Relaxed structures: Amm2 BaTiO3(100) on Fm-3m BaS(100)

5 cells of BaTiO3(100) on 4 of BaS(100), with [01-3] along [011]; the film is strained by +0.8% and +0.5% in the plane and −0.2% along its normal. The learned potential PET-MAD placed the film on the substrate, for up to three pairs of terminations. DFT then relaxed up to 6 Å on each side of the interface, with the rest of the substrate held and the rest of the film rigid, and the same atoms of each slab alone.

The interface (49 Ba, 75 O, 24 S and 25 Ti atoms), relaxed in r2SCAN+rVV10:
173
Lattice="9.034 0 0 0 9.034 0 0 0 50.4" pbc="T T F"
S 0.002 0.002 6.922
S 4.519 0.002 6.922
Ba 2.262 2.259 6.916
Ba 6.779 2.259 6.916
S 0.002 4.519 6.922
S 4.519 4.519 6.922
Ba 2.262 6.776 6.916
Ba 6.779 6.776 6.916
S 2.26 2.264 10.048
S 6.777 2.264 10.048
S 2.26 6.781 10.048
S 6.777 6.781 10.048
Ba 0.004 0.004 10.056
Ba 4.521 0.004 10.056
Ba 0.004 4.521 10.056
Ba 4.521 4.521 10.056
S 0 0 13.264
S 4.517 0 13.264
Ba 2.259 2.259 13.264
Ba 6.775 2.259 13.264
S 0 4.517 13.264
S 4.517 4.517 13.264
Ba 2.259 6.775 13.264
Ba 6.775 6.775 13.264
Ba 0 0 16.459
Ba 4.517 0 16.459
S 2.259 2.259 16.459
S 6.775 2.259 16.459
Ba 0 4.517 16.459
Ba 4.517 4.517 16.459
S 2.259 6.775 16.459
S 6.775 6.775 16.459
Ba 2.247 2.213 19.65
Ba 6.766 2.232 19.59
S 9.01 4.522 19.629
S 8.989 0 19.698
S 4.528 4.53 19.689
Ba 2.237 6.82 19.65
Ba 6.792 6.791 19.701
S 4.539 9.008 19.667
S 2.178 2.293 22.684
S 6.634 2.266 22.717
Ba 4.434 4.496 22.777
Ba 0.12 4.565 22.765
S 2.214 6.854 22.779
S 6.926 6.68 23.047
Ba 4.451 8.889 23.004
Ba 9.002 0.06 23.111
Ti 6.241 1.892 25.008
O 6.289 0.154 25.211
O 3.455 0.028 25.39
O 0.103 7.613 25.441
O 4.866 3.11 25.483
O 8.561 4.905 25.486
Ti 7.666 6.411 25.537
O 1.112 1.2 25.729
O 7.788 2.437 25.684
O 5.626 5.706 25.712
O 2.22 3.88 25.756
Ti 2.079 8.097 25.791
Ti 0.647 2.899 25.878
O 2.969 6.458 25.937
Ti 3.993 4.843 25.985
Ba 4.989 7.703 27.433
Ba 8.39 0.27 27.521
Ba 3.242 1.915 27.486
O 7.519 6.658 27.469
O 0.402 3.026 27.706
Ba 6.748 3.922 27.696
O 2.022 8.357 27.657
O 5.775 1.293 27.836
O 3.99 4.677 27.757
Ba 1.22 5.64 27.756
O 3.877 0.234 29.63
Ti 5.947 1.171 29.636
O 8.395 4.894 29.634
O 2.999 6.638 29.647
O 0.247 7.501 29.646
O 6.646 8.428 29.647
O 1.234 1.212 29.652
O 7.596 2.084 29.691
Ti 0.516 2.884 29.706
O 4.86 3.057 29.737
O 2.107 3.871 29.702
Ti 4.113 4.742 29.739
O 5.697 5.715 29.653
Ti 7.665 6.615 29.698
Ti 2.296 8.349 29.668
Ba 8.547 0.262 31.65
Ba 3.127 2.069 31.65
Ba 6.74 3.876 31.65
Ba 1.32 5.683 31.65
Ba 4.933 7.49 31.65
O 5.743 1.197 31.651
O 0.322 3.004 31.651
O 3.936 4.81 31.651
O 7.549 6.617 31.651
O 2.129 8.424 31.651
O 3.91 0.241 33.633
Ti 5.922 1.144 33.632
O 1.202 1.226 33.632
O 7.523 2.047 33.633
Ti 0.502 2.951 33.632
O 4.816 3.033 33.632
O 2.103 3.854 33.633
Ti 4.115 4.758 33.632
O 8.429 4.84 33.632
O 5.716 5.661 33.633
O 3.009 6.646 33.632
Ti 7.729 6.565 33.632
O 0.296 7.468 33.633
Ti 2.309 8.372 33.632
O 6.622 8.453 33.632
Ba 8.547 0.262 35.615
O 5.743 1.197 35.616
Ba 3.127 2.069 35.615
O 0.322 3.004 35.616
Ba 6.74 3.876 35.615
O 3.936 4.81 35.616
Ba 1.32 5.683 35.615
O 7.549 6.617 35.616
Ba 4.933 7.49 35.615
O 2.129 8.424 35.616
O 3.91 0.241 37.599
Ti 5.922 1.144 37.597
O 1.202 1.226 37.598
O 7.523 2.047 37.599
Ti 0.502 2.951 37.597
O 4.816 3.033 37.598
O 2.103 3.854 37.599
Ti 4.115 4.758 37.597
O 8.429 4.84 37.598
O 5.716 5.661 37.599
O 3.009 6.646 37.598
Ti 7.729 6.565 37.597
O 0.296 7.468 37.599
Ti 2.309 8.372 37.597
O 6.622 8.453 37.598
Ba 8.547 0.261 39.553
O 5.741 1.195 39.561
Ba 3.126 2.067 39.553
O 0.321 3.002 39.561
Ba 6.74 3.874 39.553
O 3.934 4.808 39.561
Ba 1.319 5.681 39.553
O 7.548 6.615 39.561
Ba 4.933 7.488 39.553
O 2.127 8.422 39.561
O 3.934 0.262 41.581
Ti 5.883 1.146 41.595
O 1.237 1.215 41.582
O 7.548 2.068 41.581
Ti 0.462 2.953 41.595
O 4.851 3.022 41.582
O 2.127 3.875 41.581
Ti 4.076 4.76 41.595
O 8.464 4.828 41.582
O 5.741 5.682 41.581
O 3.044 6.635 41.582
Ti 7.69 6.566 41.595
O 0.32 7.489 41.581
Ti 2.269 8.373 41.595
O 6.657 8.442 41.582
Ba 8.553 0.258 43.426
Ba 3.133 2.065 43.426
Ba 6.747 3.872 43.426
Ba 1.326 5.679 43.426
Ba 4.94 7.486 43.426
O 5.737 1.194 43.48
O 0.317 3.001 43.48
O 3.931 4.808 43.48
O 7.544 6.615 43.48
O 2.124 8.421 43.48

The strained slab of Amm2 BaTiO3(100) alone (25 Ba, 75 O and 25 Ti atoms), relaxed in r2SCAN+rVV10:
125
Lattice="9.034 0 0 0 9.034 0 0 0 32" pbc="T T F"
O 3.836 0.275 7.125
O 1.154 1.266 7.124
O 7.449 2.08 7.125
O 4.768 3.073 7.125
O 2.028 3.887 7.124
O 8.381 4.879 7.125
O 5.641 5.694 7.124
O 2.961 6.688 7.124
O 0.22 7.501 7.125
O 6.575 8.493 7.125
Ti 5.908 1.138 7.237
Ti 0.488 2.945 7.237
Ti 4.101 4.751 7.237
Ti 7.714 6.558 7.237
Ti 2.295 8.367 7.237
Ba 8.526 0.265 9.014
Ba 3.106 2.072 9.015
Ba 6.72 3.879 9.014
Ba 1.299 5.686 9.013
Ba 4.913 7.492 9.014
O 5.733 1.197 9.103
O 0.312 3.003 9.102
O 3.926 4.811 9.102
O 7.539 6.617 9.103
O 2.119 8.425 9.103
O 3.899 0.263 11.085
Ti 5.918 1.135 11.1
O 1.211 1.237 11.084
O 7.512 2.069 11.085
Ti 0.497 2.942 11.1
O 4.825 3.044 11.084
O 2.092 3.876 11.085
Ti 4.111 4.749 11.1
O 8.438 4.851 11.084
O 5.705 5.683 11.085
Ti 7.724 6.555 11.1
O 3.018 6.658 11.084
O 0.285 7.49 11.084
Ti 2.304 8.362 11.1
O 6.632 8.464 11.084
Ba 8.541 0.262 13.055
O 5.737 1.196 13.056
Ba 3.121 2.068 13.055
O 0.317 3.003 13.056
Ba 6.735 3.875 13.055
O 3.93 4.81 13.056
Ba 1.314 5.682 13.055
O 7.544 6.616 13.056
Ba 4.928 7.489 13.055
O 2.124 8.423 13.056
O 3.904 0.24 15.038
Ti 5.917 1.144 15.037
O 1.197 1.225 15.037
O 7.518 2.047 15.038
Ti 0.496 2.95 15.037
O 4.81 3.032 15.037
O 2.098 3.853 15.038
Ti 4.11 4.757 15.037
O 8.424 4.839 15.037
O 5.711 5.66 15.038
O 3.003 6.646 15.037
Ti 7.724 6.564 15.037
O 0.291 7.467 15.038
Ti 2.303 8.371 15.037
O 6.617 8.452 15.037
Ba 8.541 0.262 17.02
O 5.737 1.196 17.021
Ba 3.121 2.068 17.02
O 0.317 3.003 17.021
Ba 6.735 3.875 17.02
O 3.93 4.81 17.021
Ba 1.314 5.682 17.02
O 7.544 6.616 17.021
Ba 4.928 7.489 17.02
O 2.124 8.423 17.021
O 3.904 0.24 19.003
Ti 5.917 1.144 19.002
O 1.197 1.225 19.002
O 7.518 2.047 19.003
Ti 0.496 2.95 19.002
O 4.81 3.032 19.002
O 2.098 3.853 19.003
Ti 4.11 4.757 19.002
O 8.424 4.839 19.002
O 5.711 5.66 19.003
O 3.003 6.646 19.002
Ti 7.724 6.564 19.002
O 0.291 7.467 19.003
Ti 2.303 8.371 19.002
O 6.617 8.452 19.002
Ba 8.541 0.26 20.958
O 5.736 1.194 20.966
Ba 3.121 2.067 20.958
O 0.315 3.001 20.966
Ba 6.734 3.873 20.958
O 3.929 4.808 20.966
Ba 1.314 5.68 20.958
O 7.542 6.614 20.966
Ba 4.928 7.487 20.958
O 2.122 8.421 20.966
O 3.929 0.261 22.986
Ti 5.878 1.145 23
O 1.232 1.214 22.987
O 7.542 2.067 22.986
Ti 0.457 2.952 23
O 4.845 3.021 22.987
O 2.122 3.874 22.986
Ti 4.071 4.759 23
O 8.459 4.827 22.987
O 5.735 5.681 22.986
O 3.038 6.634 22.987
Ti 7.684 6.566 23
O 0.315 7.488 22.986
Ti 2.264 8.372 23
O 6.652 8.441 22.987
Ba 8.548 0.258 24.831
Ba 3.128 2.064 24.831
Ba 6.741 3.871 24.831
Ba 1.321 5.678 24.831
Ba 4.934 7.485 24.831
O 5.732 1.193 24.885
O 0.312 3 24.885
O 3.925 4.807 24.885
O 7.539 6.614 24.885
O 2.118 8.421 24.885

The interface (49 Ba, 75 O, 24 S and 25 Ti atoms), relaxed in r2SCAN+rVV10:
173
Lattice="9.034 0 0 0 9.034 0 0 0 50.4" pbc="T T F"
S 0.002 0.002 6.746
S 4.519 0.002 6.746
Ba 2.262 2.259 6.74
Ba 6.779 2.259 6.74
S 0.002 4.519 6.746
S 4.519 4.519 6.746
Ba 2.262 6.776 6.74
Ba 6.779 6.776 6.74
Ba 0.004 0.004 9.88
Ba 4.521 0.004 9.88
S 2.26 2.264 9.872
S 6.777 2.264 9.872
Ba 0.004 4.521 9.88
Ba 4.521 4.521 9.88
S 2.26 6.781 9.872
S 6.777 6.781 9.872
S 0 0 13.088
S 4.517 0 13.088
Ba 2.259 2.259 13.088
Ba 6.775 2.259 13.088
S 0 4.517 13.088
S 4.517 4.517 13.088
Ba 2.259 6.775 13.088
Ba 6.775 6.775 13.088
Ba 0 0 16.282
Ba 4.517 0 16.282
S 2.259 2.259 16.282
S 6.775 2.259 16.282
Ba 0 4.517 16.282
Ba 4.517 4.517 16.282
S 2.259 6.775 16.282
S 6.775 6.775 16.282
S 4.516 9.023 19.447
S 0.001 0.004 19.494
Ba 2.244 2.291 19.499
Ba 6.796 2.283 19.475
S 4.521 4.509 19.52
S 9.029 4.513 19.503
Ba 2.231 6.735 19.499
Ba 6.796 6.735 19.479
Ba 4.532 8.951 22.456
Ba 0.009 0.077 22.588
S 6.799 2.224 22.628
S 6.737 6.747 22.629
S 2.317 2.281 22.663
Ba 4.545 4.41 22.705
S 2.182 6.806 22.652
Ba 8.992 4.606 22.92
O 8.736 4.951 25.712
O 1.358 1.306 25.92
Ba 7.777 2.242 25.903
O 5.018 3.3 25.852
Ba 2.418 4.024 25.937
Ba 6.105 5.985 25.894
O 3.342 6.823 25.938
Ba 0.732 7.611 25.928
O 6.86 8.67 25.908
Ba 4.214 0.525 26.013
O 6.878 4.108 27.749
O 7.806 6.83 27.746
O 8.668 0.462 27.842
Ti 1.542 1.319 27.774
O 5.957 1.463 27.777
O 3.223 2.271 27.768
O 0.537 3.225 27.774
Ti 5.197 3.221 27.758
Ti 8.813 4.938 27.775
O 4.181 5.025 27.837
O 1.435 5.86 27.758
Ti 3.437 6.769 27.788
O 5.084 7.704 27.835
O 2.369 8.632 27.814
Ti 7.027 8.576 27.773
Ba 4.247 0.478 29.815
O 1.438 1.403 29.812
Ba 7.846 2.266 29.81
O 5.072 3.215 29.792
Ba 2.444 4.07 29.809
O 8.683 5.005 29.756
Ba 6.059 5.894 29.815
O 3.245 6.814 29.818
Ba 0.638 7.688 29.814
O 6.869 8.624 29.807
O 8.648 0.444 31.77
Ti 1.626 1.348 31.768
O 5.94 1.43 31.769
O 3.227 2.251 31.77
O 0.519 3.236 31.769
Ti 5.24 3.155 31.768
O 6.841 4.058 31.77
O 4.133 5.043 31.769
Ti 8.853 4.962 31.768
O 1.42 5.865 31.77
Ti 3.433 6.768 31.768
O 7.747 6.85 31.769
O 5.034 7.671 31.77
Ti 7.046 8.575 31.768
O 2.326 8.657 31.769
Ba 4.251 0.466 33.751
O 1.446 1.4 33.753
Ba 7.864 2.273 33.751
O 5.06 3.207 33.753
Ba 2.444 4.08 33.751
O 8.674 5.014 33.753
Ba 6.057 5.886 33.751
O 3.253 6.821 33.753
Ba 0.637 7.693 33.751
O 6.867 8.628 33.753
O 8.648 0.444 35.735
Ti 1.626 1.348 35.733
O 5.94 1.43 35.734
O 3.227 2.251 35.735
O 0.519 3.236 35.734
Ti 5.24 3.155 35.733
O 6.841 4.058 35.735
O 4.133 5.043 35.734
Ti 8.853 4.962 35.733
O 1.42 5.865 35.735
Ti 3.433 6.768 35.733
O 7.747 6.85 35.734
O 5.034 7.671 35.735
Ti 7.046 8.575 35.733
O 2.326 8.657 35.734
Ba 4.251 0.466 37.716
O 1.446 1.4 37.718
Ba 7.864 2.273 37.716
O 5.06 3.207 37.718
Ba 2.444 4.08 37.716
O 8.674 5.014 37.718
Ba 6.057 5.886 37.716
O 3.253 6.821 37.718
Ba 0.637 7.693 37.716
O 6.867 8.628 37.718
O 8.637 0.467 39.688
Ti 1.626 1.339 39.671
O 5.949 1.443 39.688
O 3.216 2.274 39.688
Ti 5.24 3.146 39.671
O 0.529 3.25 39.688
O 6.83 4.081 39.688
Ti 8.854 4.953 39.671
O 4.143 5.057 39.688
O 1.41 5.888 39.688
Ti 3.433 6.76 39.671
O 7.756 6.864 39.688
O 5.023 7.694 39.688
Ti 7.047 8.566 39.671
O 2.336 8.671 39.688
O 1.444 1.399 41.667
O 5.057 3.206 41.667
O 8.671 5.013 41.667
O 3.25 6.82 41.667
O 6.864 8.627 41.667
Ba 4.244 0.468 41.755
Ba 7.857 2.275 41.755
Ba 2.437 4.082 41.755
Ba 6.05 5.888 41.755
Ba 0.63 7.695 41.755
Ti 1.62 1.341 43.538
Ti 5.233 3.148 43.538
Ti 8.847 4.955 43.538
Ti 3.427 6.762 43.538
Ti 7.04 8.569 43.538
O 8.58 0.476 43.657
O 5.899 1.472 43.657
O 3.16 2.283 43.657
O 0.479 3.279 43.657
O 6.773 4.09 43.657
O 4.092 5.085 43.657
O 1.353 5.896 43.657
O 7.706 6.892 43.657
O 4.966 7.703 43.657
O 2.286 8.699 43.657

The strained slab of Amm2 BaTiO3(100) alone (25 Ba, 75 O and 25 Ti atoms), relaxed in r2SCAN+rVV10:
125
Lattice="9.034 0 0 0 9.034 0 0 0 32" pbc="T T F"
O 1.445 1.398 7.112
O 5.058 3.203 7.111
O 8.672 5.012 7.111
O 3.251 6.817 7.111
O 6.865 8.626 7.111
Ba 4.251 0.464 7.167
Ba 7.863 2.269 7.168
Ba 2.444 4.076 7.167
Ba 6.057 5.883 7.168
Ba 0.636 7.688 7.167
O 8.672 0.468 9.015
Ti 1.586 1.35 8.998
O 5.976 1.419 9.015
O 3.252 2.274 9.016
O 0.556 3.226 9.015
Ti 5.199 3.157 8.999
O 6.865 4.081 9.015
O 4.17 5.032 9.015
Ti 8.813 4.964 8.998
O 1.444 5.888 9.016
Ti 3.392 6.771 8.998
O 7.783 6.839 9.015
O 5.058 7.694 9.015
O 2.363 8.646 9.015
Ti 7.006 8.578 8.999
Ba 4.245 0.465 11.043
O 1.447 1.398 11.027
Ba 7.859 2.272 11.043
O 5.061 3.205 11.027
Ba 2.438 4.079 11.043
O 8.674 5.012 11.027
Ba 6.052 5.886 11.043
O 3.254 6.818 11.027
Ba 0.631 7.692 11.043
O 6.867 8.625 11.027
O 8.646 0.444 12.998
Ti 1.625 1.348 12.996
O 5.939 1.429 12.997
O 3.226 2.251 12.998
O 0.518 3.236 12.997
Ti 5.238 3.155 12.996
O 6.839 4.057 12.998
O 4.132 5.043 12.997
Ti 8.852 4.961 12.996
O 1.419 5.864 12.998
Ti 3.431 6.768 12.996
O 7.745 6.85 12.997
O 5.033 7.671 12.998
Ti 7.045 8.575 12.996
O 2.325 8.656 12.997
Ba 4.249 0.466 14.979
O 1.445 1.4 14.98
Ba 7.863 2.272 14.979
O 5.059 3.207 14.98
Ba 2.442 4.079 14.979
O 8.672 5.014 14.98
Ba 6.056 5.886 14.979
O 3.252 6.82 14.98
Ba 0.636 7.693 14.979
O 6.866 8.627 14.98
O 8.646 0.444 16.963
Ti 1.625 1.348 16.961
O 5.939 1.429 16.962
O 3.226 2.251 16.963
O 0.518 3.236 16.962
Ti 5.238 3.155 16.961
O 6.839 4.057 16.963
O 4.132 5.043 16.962
Ti 8.852 4.961 16.961
O 1.419 5.864 16.963
Ti 3.431 6.768 16.961
O 7.745 6.85 16.962
O 5.033 7.671 16.963
Ti 7.045 8.575 16.961
O 2.325 8.656 16.962
Ba 4.249 0.466 18.944
O 1.445 1.4 18.946
Ba 7.863 2.272 18.944
O 5.059 3.207 18.946
Ba 2.442 4.079 18.944
O 8.672 5.014 18.946
Ba 6.056 5.886 18.944
O 3.252 6.82 18.946
Ba 0.636 7.693 18.944
O 6.866 8.627 18.946
O 8.636 0.467 20.916
Ti 1.625 1.339 20.899
O 5.948 1.443 20.916
O 3.215 2.273 20.916
Ti 5.239 3.146 20.899
O 0.528 3.25 20.916
O 6.829 4.08 20.916
Ti 8.852 4.952 20.899
O 4.141 5.057 20.916
O 1.408 5.887 20.916
Ti 3.432 6.759 20.899
O 7.755 6.863 20.916
O 5.022 7.694 20.916
Ti 7.045 8.566 20.899
O 2.334 8.67 20.916
O 1.442 1.399 22.895
O 5.056 3.206 22.895
O 8.669 5.013 22.895
O 3.249 6.819 22.895
O 6.863 8.626 22.895
Ba 4.242 0.468 22.983
Ba 7.856 2.274 22.983
Ba 2.435 4.081 22.983
Ba 6.049 5.888 22.983
Ba 0.629 7.695 22.983
Ti 1.619 1.341 24.766
Ti 5.232 3.148 24.766
Ti 8.846 4.955 24.766
Ti 3.425 6.761 24.766
Ti 7.039 8.568 24.766
O 8.579 0.476 24.884
O 5.898 1.471 24.885
O 3.158 2.282 24.884
O 0.477 3.278 24.885
O 6.772 4.089 24.884
O 4.091 5.085 24.885
O 1.352 5.896 24.884
O 7.705 6.892 24.885
O 4.965 7.703 24.884
O 2.284 8.699 24.885
